Relaxed structures: P-1 Ca2V2O7(001) on P63/mmc WS2(0001)

2 cells of Ca2V2O7(001) on 10 of WS2(0001), with [100] along [11-20]; the film is strained by −0.1% and −4.7% in the plane and +2.4% along its normal. The learned potential PET-MAD placed the film on the substrate, for up to three pairs of terminations. DFT then relaxed up to 6 Å on each side of the interface, with the rest of the substrate held and the rest of the film rigid, and the same atoms of each slab alone.

The interface (24 Ca, 84 O, 80 S, 24 V and 40 W atoms), relaxed in r2SCAN+rVV10:
252
Lattice="-6.3348 0 0 -1.5837 -13.7153 0 0 0 56" pbc="T T F"
S -6.334 -12.802 6.915
S -3.166 -12.802 6.915
S -4.75 -10.059 6.915
S -1.583 -10.059 6.915
S -6.334 -7.316 6.915
S -3.166 -7.316 6.915
S -4.75 -4.573 6.915
S -1.583 -4.573 6.915
S -6.334 -1.83 6.915
S -3.166 -1.83 6.915
W -4.752 -11.888 8.476
W -1.584 -11.888 8.476
W -6.335 -9.145 8.476
W -3.168 -9.145 8.476
W -4.752 -6.402 8.476
W -1.584 -6.402 8.476
W -6.335 -3.659 8.476
W -3.168 -3.659 8.476
W -4.752 -0.916 8.476
W -1.584 -0.916 8.476
S -6.335 -12.801 10.039
S -3.167 -12.801 10.039
S -4.751 -10.058 10.039
S -1.584 -10.058 10.039
S -6.335 -7.315 10.039
S -3.167 -7.315 10.039
S -4.751 -4.572 10.039
S -1.584 -4.572 10.039
S -6.335 -1.829 10.039
S -3.167 -1.829 10.039
S -4.751 -11.887 13.091
S -1.584 -11.887 13.091
S -6.335 -9.143 13.091
S -3.167 -9.143 13.091
S -4.751 -6.4 13.091
S -1.584 -6.4 13.091
S -6.335 -3.657 13.091
S -3.167 -3.657 13.091
S -4.751 -0.914 13.091
S -1.584 -0.914 13.091
W -6.335 -12.801 14.653
W -3.167 -12.801 14.653
W -4.751 -10.058 14.653
W -1.584 -10.058 14.653
W -6.335 -7.315 14.653
W -3.167 -7.315 14.653
W -4.751 -4.572 14.653
W -1.584 -4.572 14.653
W -6.335 -1.829 14.653
W -3.167 -1.829 14.653
S -4.751 -11.887 16.215
S -1.584 -11.887 16.215
S -6.335 -9.143 16.215
S -3.167 -9.143 16.215
S -4.751 -6.4 16.215
S -1.584 -6.4 16.215
S -6.335 -3.657 16.215
S -3.167 -3.657 16.215
S -4.751 -0.914 16.215
S -1.584 -0.914 16.215
S -6.335 -12.801 19.301
S -3.167 -12.801 19.301
S -4.751 -10.058 19.301
S -1.584 -10.058 19.301
S -6.335 -7.315 19.301
S -3.167 -7.315 19.301
S -4.751 -4.572 19.301
S -1.584 -4.572 19.301
S -6.335 -1.829 19.301
S -3.167 -1.829 19.301
W -4.751 -11.887 20.863
W -1.584 -11.887 20.863
W -6.335 -9.143 20.863
W -3.167 -9.143 20.863
W -4.751 -6.4 20.863
W -1.584 -6.4 20.863
W -6.335 -3.657 20.863
W -3.167 -3.657 20.863
W -4.751 -0.914 20.863
W -1.584 -0.914 20.863
S -6.335 -12.801 22.424
S -3.167 -12.801 22.424
S -4.751 -10.058 22.424
S -1.584 -10.058 22.424
S -6.335 -7.315 22.424
S -3.167 -7.315 22.424
S -4.751 -4.572 22.424
S -1.584 -4.572 22.424
S -6.335 -1.829 22.424
S -3.167 -1.829 22.424
S -4.751 -11.889 25.502
S -1.581 -11.895 25.494
S -6.338 -9.15 25.492
S -3.171 -9.146 25.493
S -4.756 -6.408 25.483
S -1.591 -6.409 25.48
S -6.329 -3.665 25.475
S -3.167 -3.661 25.486
S -4.734 -0.907 25.481
S -1.579 -0.914 25.476
W -6.345 -7.316 27.048
W -4.755 -4.58 27.044
W -1.579 -4.581 27.037
W -6.321 -1.829 27.028
W -3.158 -1.828 27.049
W -6.336 -12.809 27.064
W -3.159 -12.813 27.056
W -4.753 -10.054 27.058
W -1.588 -10.065 27.052
W -3.172 -7.314 27.055
S -4.745 -11.885 28.609
S -1.59 -11.892 28.627
S -6.346 -9.144 28.618
S -3.164 -9.143 28.621
S -4.767 -6.403 28.604
S -1.587 -6.397 28.611
S -3.156 -3.671 28.604
S -6.336 -3.65 28.603
S -4.743 -0.927 28.614
S -1.555 -0.937 28.597
O -3.382 -7.051 31.026
O -2.726 -0.159 30.989
O -4.886 -9.376 31.52
O -6.99 -7.314 31.504
O -4.144 -2.519 31.515
O -6.247 -0.443 31.491
O -6.542 -11.769 31.631
Ca -4.345 -11.631 31.626
O -5.722 -4.926 31.606
Ca -3.53 -4.772 31.605
Ca -7.16 -9.574 32.095
Ca -6.397 -2.738 32.082
V -3.991 -8.064 32.186
V -3.254 -1.199 32.168
V -7.331 -12.998 32.516
V -6.506 -6.137 32.515
O -1.616 -4.946 32.75
O -2.435 -11.82 32.765
O -2.717 -8.721 33.098
O -1.948 -1.835 33.053
O -4.937 -6.98 33.222
O -4.186 -0.132 33.23
O -4.525 -11.208 33.978
O -3.724 -4.345 33.966
O -6.627 -9.441 34.31
O -5.852 -2.605 34.297
O -7.814 -13.28 34.363
O -6.992 -6.395 34.359
V -2.878 -12.148 34.588
V -2.073 -5.28 34.576
V -5.385 -10.235 35.125
V -4.6 -3.383 35.114
O -3.796 -13.31 35.374
Ca -2.163 -8.586 35.371
O -2.985 -6.45 35.359
Ca -1.383 -1.724 35.351
Ca -5.972 -13.606 35.702
O -2.371 -11.004 35.66
Ca -5.164 -6.75 35.703
O -1.584 -4.138 35.657
O -4.46 -9.018 35.911
O -3.681 -2.159 35.897
O -6.019 -11.234 36.33
O -5.227 -4.377 36.33
O -6.931 -6.944 37.262
O -6.139 -0.087 37.262
O -2.065 -9.158 37.711
O -1.274 -2.3 37.711
Ca -1.418 -11.426 37.866
O -4.157 -7.142 37.882
Ca -0.627 -4.568 37.866
O -3.365 -0.285 37.882
O -3.59 -11.697 38.246
O -2.799 -4.839 38.246
Ca -4.374 -9.513 38.284
Ca -3.582 -2.655 38.284
V -1.158 -7.934 38.515
V -0.366 -1.077 38.515
V -4.467 -12.892 39.007
V -3.675 -6.034 39.007
O -5.926 -11.793 39.188
O -5.134 -4.935 39.188
O -6.247 -8.651 39.392
O -5.456 -1.794 39.392
O -2.077 -6.996 39.642
O -1.285 -0.138 39.642
O -1.61 -11.084 40.382
O -0.818 -4.226 40.382
O -3.776 -9.421 40.629
O -2.984 -2.563 40.629
O -4.887 -13.139 40.834
O -4.095 -6.282 40.834
V -6.343 -12.041 41.015
V -5.551 -5.183 41.015
V -2.529 -10.139 41.505
V -1.737 -3.281 41.505
Ca -5.649 -8.563 41.738
Ca -4.857 -1.706 41.738
O -7.218 -13.234 41.782
O -6.426 -6.376 41.782
O -5.862 -10.932 42.139
O -5.07 -4.074 42.139
Ca -3.056 -13.503 42.156
Ca -2.264 -6.645 42.156
O -1.623 -8.915 42.309
O -0.831 -2.057 42.309
O -3.086 -11.126 42.763
O -2.294 -4.268 42.763
O -4.79 -13.693 43.694
O -3.998 -6.836 43.694
O -5.551 -9.054 44.117
O -4.759 -2.196 44.117
Ca -4.846 -11.324 44.342
Ca -4.054 -4.467 44.342
O -1.323 -7.06 44.364
O -0.532 -0.202 44.364
O -7.029 -11.612 44.654
Ca -1.499 -9.47 44.681
O -6.237 -4.754 44.654
Ca -0.707 -2.612 44.681
V -4.628 -7.834 44.9
V -3.836 -0.976 44.9
V -1.619 -12.77 45.437
V -0.827 -5.912 45.437
O -3.02 -11.654 45.68
O -3.383 -8.623 45.716
O -2.228 -4.796 45.68
O -2.591 -1.765 45.716
O -6.285 -13.708 46.025
O -5.493 -6.85 46.025
O -5.093 -11.17 46.911
O -4.301 -4.312 46.911
O -7.261 -9.376 46.972
O -6.469 -2.518 46.972
O -2.03 -13.11 47.267
O -1.238 -6.252 47.267
V -3.469 -11.928 47.558
V -2.677 -5.07 47.558
V -5.978 -9.974 47.916
Ca -2.82 -8.467 47.918
V -5.186 -3.117 47.916
Ca -2.028 -1.61 47.918
Ca -6.387 -13.172 48.334
Ca -5.595 -6.314 48.334
O -4.186 -13.146 48.518
O -2.976 -10.727 48.525
O -5.094 -8.614 48.493
O -3.394 -6.289 48.518
O -2.184 -3.869 48.525
O -4.302 -1.757 48.493
O -6.548 -10.936 49.132
O -5.756 -4.078 49.132

The strained slab of P-1 Ca2V2O7(001) alone (24 Ca, 84 O and 24 V atoms), relaxed in r2SCAN+rVV10:
132
Lattice="-6.3348 0 0 -1.5837 -13.7153 0 0 0 32" pbc="T T F"
O -3.457 -7.141 6.877
O -2.665 -0.285 6.875
O -6.621 -11.772 7.529
O -4.915 -9.46 7.518
O -7.033 -7.342 7.482
O -5.827 -4.915 7.531
O -4.124 -2.602 7.518
O -6.24 -0.486 7.482
Ca -4.423 -11.767 7.659
Ca -3.629 -4.907 7.658
Ca -7.186 -9.59 8.085
V -4.027 -8.101 8.096
Ca -6.394 -2.734 8.085
V -3.235 -1.243 8.095
V -7.334 -13.01 8.466
V -6.542 -6.153 8.467
O -2.47 -11.86 8.743
O -1.677 -5.001 8.744
O -2.743 -8.699 9.043
O -1.952 -1.842 9.043
O -4.915 -6.918 9.108
O -4.122 -0.057 9.106
O -4.526 -11.223 9.984
O -3.734 -4.366 9.984
O -7.762 -13.265 10.334
O -6.632 -9.45 10.29
O -6.972 -6.408 10.334
O -5.84 -2.592 10.29
V -2.852 -12.169 10.57
V -2.061 -5.311 10.57
V -5.387 -10.239 11.111
V -4.595 -3.381 11.111
O -3.769 -13.337 11.348
Ca -2.177 -8.614 11.34
O -2.978 -6.479 11.349
Ca -1.385 -1.757 11.34
O -2.364 -11.016 11.644
O -1.572 -4.158 11.644
Ca -5.949 -13.602 11.687
Ca -5.158 -6.745 11.687
O -4.462 -9.017 11.894
O -3.67 -2.16 11.894
O -6.014 -11.235 12.321
O -5.222 -4.377 12.321
O -6.926 -6.945 13.253
O -6.134 -0.087 13.253
O -2.06 -9.158 13.702
O -1.268 -2.3 13.702
Ca -1.413 -11.426 13.857
O -4.152 -7.143 13.873
Ca -0.622 -4.568 13.857
O -3.36 -0.285 13.873
O -3.585 -11.697 14.237
O -2.793 -4.839 14.237
Ca -4.369 -9.513 14.275
Ca -3.577 -2.655 14.275
V -1.153 -7.935 14.506
V -0.361 -1.077 14.506
V -4.462 -12.892 14.998
V -3.67 -6.035 14.998
O -5.921 -11.793 15.179
O -5.129 -4.936 15.179
O -6.242 -8.652 15.383
O -5.451 -1.794 15.383
O -2.072 -6.996 15.633
O -1.28 -0.138 15.633
O -1.605 -11.084 16.373
O -0.813 -4.226 16.373
O -3.771 -9.422 16.62
O -2.979 -2.564 16.62
O -4.882 -13.14 16.825
O -4.09 -6.282 16.825
V -6.338 -12.042 17.006
V -5.546 -5.184 17.006
V -2.524 -10.139 17.496
V -1.732 -3.281 17.496
Ca -5.644 -8.564 17.729
Ca -4.852 -1.706 17.729
O -7.213 -13.234 17.774
O -6.421 -6.377 17.774
Ca -3.051 -13.503 18.147
O -5.857 -10.932 18.13
Ca -2.259 -6.646 18.147
O -5.065 -4.075 18.13
O -1.618 -8.915 18.3
O -0.826 -2.057 18.3
O -3.081 -11.126 18.754
O -2.289 -4.268 18.754
O -4.785 -13.694 19.686
O -3.993 -6.836 19.686
O -5.546 -9.054 20.108
O -4.754 -2.196 20.108
Ca -4.84 -11.325 20.333
Ca -4.049 -4.467 20.333
O -1.318 -7.06 20.355
O -0.527 -0.203 20.355
O -7.024 -11.613 20.645
O -6.232 -4.755 20.645
Ca -1.494 -9.47 20.672
Ca -0.702 -2.613 20.672
V -4.623 -7.834 20.891
V -3.831 -0.976 20.891
V -1.614 -12.771 21.428
V -0.822 -5.913 21.428
O -3.015 -11.654 21.672
O -3.378 -8.623 21.707
O -2.223 -4.796 21.672
O -2.586 -1.765 21.707
O -6.28 -13.708 22.016
O -5.488 -6.851 22.016
O -5.088 -11.17 22.902
O -4.296 -4.313 22.902
O -7.256 -9.376 22.963
O -6.464 -2.519 22.963
O -2.025 -13.11 23.259
O -1.233 -6.253 23.259
V -3.464 -11.928 23.549
V -2.672 -5.071 23.549
V -5.973 -9.975 23.907
Ca -2.815 -8.468 23.909
V -5.181 -3.117 23.907
Ca -2.023 -1.61 23.909
Ca -6.382 -13.172 24.325
Ca -5.59 -6.315 24.325
O -4.181 -13.147 24.509
O -2.971 -10.727 24.516
O -5.089 -8.615 24.484
O -3.389 -6.289 24.509
O -2.179 -3.869 24.516
O -4.297 -1.757 24.484
O -6.543 -10.936 25.123
O -5.751 -4.079 25.123

The interface (24 Ca, 84 O, 80 S, 24 V and 40 W atoms), relaxed in r2SCAN+rVV10:
252
Lattice="-6.3348 0 0 -1.5837 -13.7153 0 0 0 56" pbc="T T F"
S -6.334 -12.802 6.602
S -3.166 -12.802 6.602
S -4.75 -10.059 6.602
S -1.583 -10.059 6.602
S -6.334 -7.316 6.602
S -3.166 -7.316 6.602
S -4.75 -4.573 6.602
S -1.583 -4.573 6.602
S -6.334 -1.83 6.602
S -3.166 -1.83 6.602
W -4.752 -11.888 8.164
W -1.584 -11.888 8.164
W -6.335 -9.145 8.164
W -3.168 -9.145 8.164
W -4.752 -6.402 8.164
W -1.584 -6.402 8.164
W -6.335 -3.659 8.164
W -3.168 -3.659 8.164
W -4.752 -0.916 8.164
W -1.584 -0.916 8.164
S -6.335 -12.801 9.726
S -3.167 -12.801 9.726
S -4.751 -10.058 9.726
S -1.584 -10.058 9.726
S -6.335 -7.315 9.726
S -3.167 -7.315 9.726
S -4.751 -4.572 9.726
S -1.584 -4.572 9.726
S -6.335 -1.829 9.726
S -3.167 -1.829 9.726
S -4.751 -11.887 12.779
S -1.584 -11.887 12.779
S -6.335 -9.143 12.779
S -3.167 -9.143 12.779
S -4.751 -6.4 12.779
S -1.584 -6.4 12.779
S -6.335 -3.657 12.779
S -3.167 -3.657 12.779
S -4.751 -0.914 12.779
S -1.584 -0.914 12.779
W -6.335 -12.801 14.341
W -3.167 -12.801 14.341
W -4.751 -10.058 14.341
W -1.584 -10.058 14.341
W -6.335 -7.315 14.341
W -3.167 -7.315 14.341
W -4.751 -4.572 14.341
W -1.584 -4.572 14.341
W -6.335 -1.829 14.341
W -3.167 -1.829 14.341
S -4.751 -11.887 15.902
S -1.584 -11.887 15.902
S -6.335 -9.143 15.902
S -3.167 -9.143 15.902
S -4.751 -6.4 15.902
S -1.584 -6.4 15.902
S -6.335 -3.657 15.902
S -3.167 -3.657 15.902
S -4.751 -0.914 15.902
S -1.584 -0.914 15.902
S -6.335 -12.801 18.989
S -3.167 -12.801 18.989
S -4.751 -10.058 18.989
S -1.584 -10.058 18.989
S -6.335 -7.315 18.989
S -3.167 -7.315 18.989
S -4.751 -4.572 18.989
S -1.584 -4.572 18.989
S -6.335 -1.829 18.989
S -3.167 -1.829 18.989
W -4.751 -11.887 20.55
W -1.584 -11.887 20.55
W -6.335 -9.143 20.55
W -3.167 -9.143 20.55
W -4.751 -6.4 20.55
W -1.584 -6.4 20.55
W -6.335 -3.657 20.55
W -3.167 -3.657 20.55
W -4.751 -0.914 20.55
W -1.584 -0.914 20.55
S -6.335 -12.801 22.112
S -3.167 -12.801 22.112
S -4.751 -10.058 22.112
S -1.584 -10.058 22.112
S -6.335 -7.315 22.112
S -3.167 -7.315 22.112
S -4.751 -4.572 22.112
S -1.584 -4.572 22.112
S -6.335 -1.829 22.112
S -3.167 -1.829 22.112
S -6.328 -10.979 25.16
S -3.151 -10.969 25.171
S -4.746 -8.227 25.172
S -1.586 -8.228 25.178
S -6.329 -5.486 25.187
S -3.162 -5.487 25.186
S -4.745 -2.747 25.188
S -1.577 -2.747 25.189
S -6.325 -0.008 25.185
S -3.16 -0.015 25.173
W -4.737 -11.893 26.717
W -1.571 -11.888 26.734
W -6.332 -9.151 26.724
W -3.168 -9.146 26.741
W -4.747 -6.404 26.743
W -1.578 -6.403 26.744
W -3.165 -3.661 26.749
W -4.74 -0.918 26.748
W -1.579 -0.912 26.744
W -6.326 -3.661 26.752
S -7.909 -13.71 28.313
S -4.743 -13.701 28.3
S -6.305 -10.985 28.272
S -3.163 -10.98 28.299
S -4.766 -8.236 28.288
S -1.577 -8.239 28.3
S -6.329 -5.495 28.314
S -3.158 -5.495 28.311
S -4.744 -2.746 28.313
S -1.58 -2.74 28.295
O -7.364 -10.251 30.821
O -6.559 -3.435 30.833
O -3.014 -1.681 30.929
O -3.743 -8.501 30.962
O -5.007 -11.953 31.309
O -4.25 -5.187 31.371
V -1.566 -2.264 31.505
V -2.313 -9.095 31.558
V -6.25 -11.05 31.971
V -5.469 -4.216 31.997
O -0.67 -0.892 31.997
O -1.411 -7.733 32.058
Ca -3.068 -12.495 32.416
Ca -2.284 -5.656 32.442
Ca -5.512 -7.593 32.473
Ca -4.765 -0.782 32.481
O -2.776 -10.133 32.786
O -2.009 -3.272 32.759
O -7.13 -12.238 32.859
O -6.368 -5.364 32.907
O -5.64 -9.937 33.098
O -4.846 -3.091 33.109
O -3.843 -7.39 34.096
O -3.065 -0.541 34.093
O -3.218 -12.046 34.715
Ca -3.879 -9.774 34.747
O -2.424 -5.179 34.732
Ca -3.087 -2.916 34.744
O -6.629 -7.286 34.77
O -5.852 -0.429 34.755
Ca -7.242 -11.738 35.212
O -1.709 -9.595 35.203
Ca -6.449 -4.879 35.231
O -0.917 -2.736 35.197
V -4.122 -13.323 35.426
V -3.327 -6.459 35.436
V -7.123 -8.392 35.89
V -6.335 -1.532 35.886
O -5.684 -9.516 36.08
O -4.892 -2.652 36.077
O -5.403 -12.657 36.286
O -4.609 -5.797 36.297
O -2.388 -7.41 36.524
O -1.596 -0.553 36.524
O -3.647 -10.18 37.264
O -2.855 -3.322 37.264
O -1.481 -11.842 37.511
O -0.689 -4.985 37.511
O -6.705 -8.124 37.716
O -5.913 -1.266 37.716
V -5.249 -9.222 37.897
V -4.457 -2.365 37.897
V -2.728 -11.125 38.387
V -1.936 -4.267 38.387
Ca -5.943 -12.7 38.62
Ca -5.151 -5.842 38.62
O -4.374 -8.03 38.665
O -3.582 -1.172 38.665
O -5.73 -10.331 39.021
Ca -2.201 -7.761 39.038
O -4.938 -3.474 39.021
Ca -1.409 -0.903 39.038
O -3.634 -12.349 39.191
O -2.842 -5.491 39.191
O -2.171 -10.138 39.645
O -1.379 -3.28 39.645
O -6.802 -7.57 40.577
O -6.01 -0.713 40.577
O -6.124 -12.215 41.026
O -5.332 -5.357 41.026
Ca -6.771 -9.947 41.181
O -3.241 -7.372 41.197
Ca -5.979 -3.089 41.181
O -2.449 -0.515 41.197
Ca -3.816 -11.86 41.599
O -4.599 -9.676 41.561
Ca -3.024 -5.002 41.599
O -3.808 -2.818 41.561
V -7.032 -13.438 41.83
V -6.24 -6.58 41.83
V -3.723 -8.48 42.322
V -2.931 -1.623 42.322
O -2.264 -9.579 42.502
O -1.472 -2.722 42.502
O -1.942 -12.721 42.707
O -1.15 -5.863 42.707
O -5.321 -7.519 42.957
O -4.529 -0.661 42.957
O -6.58 -10.289 43.697
O -5.788 -3.431 43.697
O -4.414 -11.951 43.944
O -3.622 -5.094 43.944
O -3.285 -8.193 44.145
O -2.494 -1.336 44.145
V -1.851 -9.325 44.34
V -1.059 -2.467 44.34
V -5.672 -11.257 44.801
V -4.881 -4.399 44.801
Ca -2.538 -12.835 44.992
O -7.264 -8.128 45.029
Ca -1.746 -5.978 44.992
O -6.472 -1.27 45.029
O -6.582 -12.531 45.501
O -2.348 -10.431 45.457
Ca -5.094 -7.943 45.497
O -5.79 -5.673 45.501
O -1.556 -3.573 45.457
Ca -4.303 -1.085 45.497
O -5.138 -10.332 46.137
O -4.346 -3.475 46.137
O -3.365 -7.81 47.185
O -2.573 -0.952 47.185
O -2.648 -12.374 47.342
O -1.856 -5.517 47.342
O -6.205 -7.602 47.466
O -5.413 -0.745 47.466
Ca -6.733 -12.074 47.786
Ca -3.496 -10.126 47.805
Ca -5.941 -5.216 47.786
Ca -2.704 -3.268 47.805
O -1.257 -9.984 48.231
O -0.466 -3.126 48.231
V -3.538 -13.52 48.27
V -2.746 -6.663 48.27
V -6.698 -8.601 48.719
V -5.906 -1.744 48.719
O -4.764 -12.543 48.864
O -3.972 -5.685 48.864
O -5.291 -9.185 49.367
O -1.642 -7.44 49.445
O -4.499 -2.327 49.367
O -0.85 -0.583 49.445

The strained slab of P-1 Ca2V2O7(001) alone (24 Ca, 84 O and 24 V atoms), relaxed in r2SCAN+rVV10:
132
Lattice="-6.3348 0 0 -1.5837 -13.7153 0 0 0 32" pbc="T T F"
O -7.344 -10.293 6.669
O -3.696 -8.563 6.736
O -6.552 -3.435 6.668
O -2.904 -1.705 6.736
O -5.033 -12.068 7.256
O -4.241 -5.21 7.256
V -2.291 -9.126 7.397
V -1.499 -2.268 7.397
V -6.248 -11.07 7.849
V -5.456 -4.213 7.849
O -1.402 -7.739 7.887
O -0.61 -0.881 7.886
Ca -3.061 -12.516 8.335
Ca -5.498 -7.593 8.316
Ca -2.269 -5.658 8.335
Ca -4.706 -0.735 8.316
O -2.779 -10.131 8.647
O -1.987 -3.273 8.647
O -7.145 -12.207 8.782
O -6.353 -5.349 8.782
O -5.617 -9.926 8.934
O -4.826 -3.069 8.934
O -3.842 -7.389 9.975
O -3.05 -0.531 9.975
O -3.22 -12.038 10.627
Ca -3.875 -9.767 10.61
O -6.642 -7.291 10.645
O -2.429 -5.181 10.627
Ca -3.083 -2.909 10.61
O -5.85 -0.433 10.645
Ca -7.244 -11.747 11.116
O -1.706 -9.602 11.093
Ca -6.453 -4.89 11.117
O -0.915 -2.744 11.093
V -4.12 -13.324 11.323
V -3.329 -6.466 11.323
V -7.12 -8.396 11.774
V -6.329 -1.539 11.774
O -5.675 -9.513 11.963
O -4.883 -2.656 11.963
O -5.406 -12.671 12.186
O -4.614 -5.814 12.186
O -2.387 -7.418 12.413
O -1.595 -0.56 12.413
O -3.645 -10.188 13.153
O -2.853 -3.33 13.153
O -1.479 -11.85 13.4
O -0.687 -4.992 13.4
O -6.703 -8.132 13.605
O -5.911 -1.274 13.605
V -5.247 -9.23 13.786
V -4.456 -2.372 13.786
V -2.726 -11.133 14.276
V -1.934 -4.275 14.276
Ca -5.941 -12.708 14.509
Ca -5.149 -5.85 14.509
O -4.372 -8.037 14.554
O -3.58 -1.18 14.554
O -5.728 -10.339 14.91
Ca -2.199 -7.768 14.927
O -4.936 -3.481 14.91
Ca -1.408 -0.911 14.927
O -3.632 -12.356 15.08
O -2.841 -5.499 15.08
O -2.17 -10.146 15.534
O -1.378 -3.288 15.534
O -6.8 -7.578 16.466
O -6.009 -0.72 16.466
O -6.123 -12.222 16.915
O -5.331 -5.365 16.915
Ca -6.77 -9.954 17.07
O -3.239 -7.38 17.086
Ca -5.978 -3.097 17.07
O -2.447 -0.522 17.086
Ca -3.814 -11.867 17.488
O -4.598 -9.683 17.45
Ca -3.022 -5.01 17.488
O -3.806 -2.826 17.45
V -7.03 -13.446 17.719
V -6.239 -6.588 17.719
V -3.721 -8.488 18.211
V -2.929 -1.63 18.211
O -2.263 -9.587 18.391
O -1.471 -2.729 18.391
O -1.941 -12.729 18.596
O -1.149 -5.871 18.596
O -5.32 -7.527 18.846
O -4.528 -0.669 18.846
O -6.578 -10.296 19.586
O -5.786 -3.439 19.586
O -4.412 -11.959 19.833
O -3.62 -5.101 19.833
O -3.284 -8.201 20.034
O -2.492 -1.343 20.034
V -1.849 -9.333 20.229
V -1.058 -2.475 20.229
V -5.671 -11.265 20.69
V -4.879 -4.407 20.69
Ca -2.536 -12.843 20.881
O -7.263 -8.135 20.919
Ca -1.744 -5.985 20.881
O -6.471 -1.278 20.919
O -2.346 -10.439 21.346
O -1.554 -3.581 21.346
O -6.58 -12.539 21.39
Ca -5.093 -7.951 21.386
O -5.789 -5.681 21.39
Ca -4.301 -1.093 21.386
O -5.136 -10.34 22.026
O -4.344 -3.482 22.026
O -3.363 -7.817 23.074
O -2.571 -0.96 23.074
O -2.646 -12.382 23.231
O -1.855 -5.525 23.231
O -6.204 -7.61 23.355
O -5.412 -0.752 23.355
Ca -6.732 -12.081 23.675
Ca -3.494 -10.134 23.694
Ca -5.94 -5.224 23.675
Ca -2.703 -3.276 23.694
O -1.256 -9.992 24.119
O -0.464 -3.134 24.119
V -3.536 -13.528 24.159
V -2.744 -6.67 24.159
V -6.696 -8.609 24.608
V -5.904 -1.751 24.608
O -4.762 -12.551 24.753
O -3.97 -5.693 24.753
O -5.289 -9.193 25.256
O -1.64 -7.448 25.334
O -4.498 -2.335 25.256
O -0.848 -0.59 25.334
